Relaxed surfaces of TaTe5 (Cmcm)

Miller indices refer to the conventional cell with roughly a = 3.8 Å, b = 15.1 Å, c = 14.1 Å. A slab's termination, or an adsorbate's site, needn't be the most stable one. Unless it was free, the lattice is the bulk crystal's, which may come from another functional.

A (010) slab (2 Ta and 10 Te atoms), relaxed in RPBE:
12
Lattice="3.7645 0 0 0 14.0855 0 0 0 19.5706" pbc="T T F"
Te 0 9.166 7.372
Te 0 11.963 7.372
Te 1.882 3.521 8.331
Te 0 0.95 9.075
Te 0 6.093 9.075
Ta 1.882 10.564 9.065
Ta 0 3.521 10.506
Te 1.882 7.993 10.496
Te 1.882 13.135 10.496
Te 0 10.564 11.24
Te 1.882 2.123 12.199
Te 1.882 4.92 12.199

A (010) slab with N added as an adsorbate (1 N, 4 Ta and 20 Te atoms), relaxed in RPBE with the first 12 atoms held:
25
Lattice="7.5289 0 0 0 14.0855 0 0 0 19.5706" pbc="T T F"
Te 0 9.166 6.122
Te 3.764 9.166 6.122
Te 0 11.963 6.122
Te 3.764 11.963 6.122
Te 1.882 3.521 7.081
Te 5.647 3.521 7.081
Te 0 0.95 7.825
Te 3.764 0.95 7.825
Te 0 6.093 7.825
Te 3.764 6.093 7.825
Ta 1.882 10.564 7.815
Ta 5.647 10.564 7.815
Te 1.856 8.034 9.189
Te 5.633 7.984 9.238
Te 1.856 13.094 9.189
Te 5.633 13.144 9.238
Ta 3.7 3.521 9.306
Ta 0.149 3.521 9.403
Te 3.771 10.564 9.987
Te 7.52 10.564 9.988
Te 1.986 1.911 10.914
Te 5.645 2.126 10.929
Te 5.645 4.916 10.929
Te 1.986 5.131 10.914
N 0.747 3.521 11.484

A (010) slab with H added as an adsorbate (1 H, 4 Ta and 20 Te atoms), relaxed in RPBE with the first 12 atoms held:
25
Lattice="7.5289 0 0 0 14.0855 0 0 0 19.5706" pbc="T T F"
Te 0 9.166 6.122
Te 3.764 9.166 6.122
Te 0 11.963 6.122
Te 3.764 11.963 6.122
Te 1.882 3.521 7.081
Te 5.647 3.521 7.081
Te 0 0.95 7.825
Te 3.764 0.95 7.825
Te 0 6.093 7.825
Te 3.764 6.093 7.825
Ta 1.882 10.564 7.815
Ta 5.647 10.564 7.815
Te 1.883 13.087 9.118
Te 1.882 8.009 9.189
Te 5.646 7.977 9.234
Te 5.648 13.139 9.229
Ta 0.116 3.536 9.326
Ta 3.647 3.535 9.326
Te 3.768 10.564 9.986
Te 7.525 10.562 9.986
H 1.858 0.479 10.833
Te 5.646 2.153 10.924
Te 1.884 5.176 10.868
Te 5.647 4.895 10.961
Te 1.878 2.178 11.231

A (010) slab with H added as an adsorbate (1 H, 4 Ta and 20 Te atoms), relaxed in RPBE with the first 12 atoms held:
25
Lattice="7.5289 0 0 0 14.0855 0 0 0 19.5706" pbc="T T F"
Te 0 9.166 6.122
Te 3.764 9.166 6.122
Te 0 11.963 6.122
Te 3.764 11.963 6.122
Te 1.882 3.521 7.081
Te 5.647 3.521 7.081
Te 0 0.95 7.825
Te 3.764 0.95 7.825
Te 0 6.093 7.825
Te 3.764 6.093 7.825
Ta 1.882 10.564 7.815
Ta 5.647 10.564 7.815
Te 1.882 8.049 9.176
Te 5.647 7.985 9.226
Te 1.882 13.14 9.22
Te 5.647 13.152 9.237
Ta 0.124 3.516 9.318
Ta 3.641 3.516 9.318
Te 3.768 10.569 9.987
Te 7.525 10.568 9.987
Te 1.882 1.94 10.875
Te 5.647 2.133 10.94
Te 5.647 4.876 10.935
Te 1.882 5.154 10.971
H 1.882 4.412 12.512

A (010) slab with O added as an adsorbate (1 O, 4 Ta and 20 Te atoms), relaxed in RPBE with the first 12 atoms held:
25
Lattice="7.5289 0 0 0 14.0855 0 0 0 19.5706" pbc="T T F"
Te 0 9.166 6.122
Te 3.764 9.166 6.122
Te 0 11.963 6.122
Te 3.764 11.963 6.122
Te 1.882 3.521 7.081
Te 5.647 3.521 7.081
Te 0 0.95 7.825
Te 3.764 0.95 7.825
Te 0 6.093 7.825
Te 3.764 6.093 7.825
Ta 1.882 10.564 7.815
Ta 5.647 10.564 7.815
Te 1.881 7.968 9.219
Te 5.648 7.968 9.219
Te 1.88 13.149 9.203
Te 5.648 13.149 9.203
Ta 0 3.477 9.362
Ta 3.764 3.463 9.369
Te 0 10.573 9.984
Te 3.764 10.572 9.984
O 0 2.261 10.679
Te 1.92 4.922 10.93
Te 5.609 4.922 10.93
Te 2.436 1.936 11.545
Te 5.093 1.936 11.545

A (010) slab (4 Ta and 20 Te atoms), relaxed in RPBE with the first 12 atoms held:
24
Lattice="7.5289 0 0 0 14.0855 0 0 0 19.5706" pbc="T T F"
Te 0 9.166 6.122
Te 3.764 9.166 6.122
Te 0 11.963 6.122
Te 3.764 11.963 6.122
Te 1.882 3.521 7.081
Te 5.647 3.521 7.081
Te 0 0.95 7.825
Te 3.764 0.95 7.825
Te 0 6.093 7.825
Te 3.764 6.093 7.825
Ta 1.882 10.564 7.815
Ta 5.647 10.564 7.815
Te 1.882 7.977 9.234
Te 5.647 7.977 9.234
Te 1.882 13.149 9.236
Te 5.647 13.149 9.236
Ta 0 3.521 9.263
Ta 3.764 3.522 9.261
Te 0 10.564 9.987
Te 3.764 10.563 9.987
Te 1.882 2.12 10.951
Te 5.647 2.12 10.951
Te 1.882 4.923 10.951
Te 5.647 4.923 10.951

A (010) slab with CO added as an adsorbate (1 C, 1 O, 4 Ta and 20 Te atoms), relaxed in RPBE with the first 12 atoms held:
26
Lattice="7.5289 0 0 0 14.0855 0 0 0 19.5706" pbc="T T F"
Te 0 9.166 6.122
Te 3.764 9.166 6.122
Te 0 11.963 6.122
Te 3.764 11.963 6.122
Te 1.882 3.521 7.081
Te 5.647 3.521 7.081
Te 0 0.95 7.825
Te 3.764 0.95 7.825
Te 0 6.093 7.825
Te 3.764 6.093 7.825
Ta 1.882 10.564 7.815
Ta 5.647 10.564 7.815
Te 1.882 7.978 9.234
Te 5.647 7.978 9.234
Te 1.883 13.15 9.234
Te 5.646 13.15 9.234
Ta 0 3.521 9.263
Ta 3.764 3.521 9.262
Te 0 10.565 9.987
Te 3.765 10.564 9.988
Te 1.882 2.12 10.953
Te 5.647 2.119 10.952
Te 1.882 4.923 10.953
Te 5.646 4.923 10.952
C 7.094 8.151 14.359
O 6.394 9.04 14.493
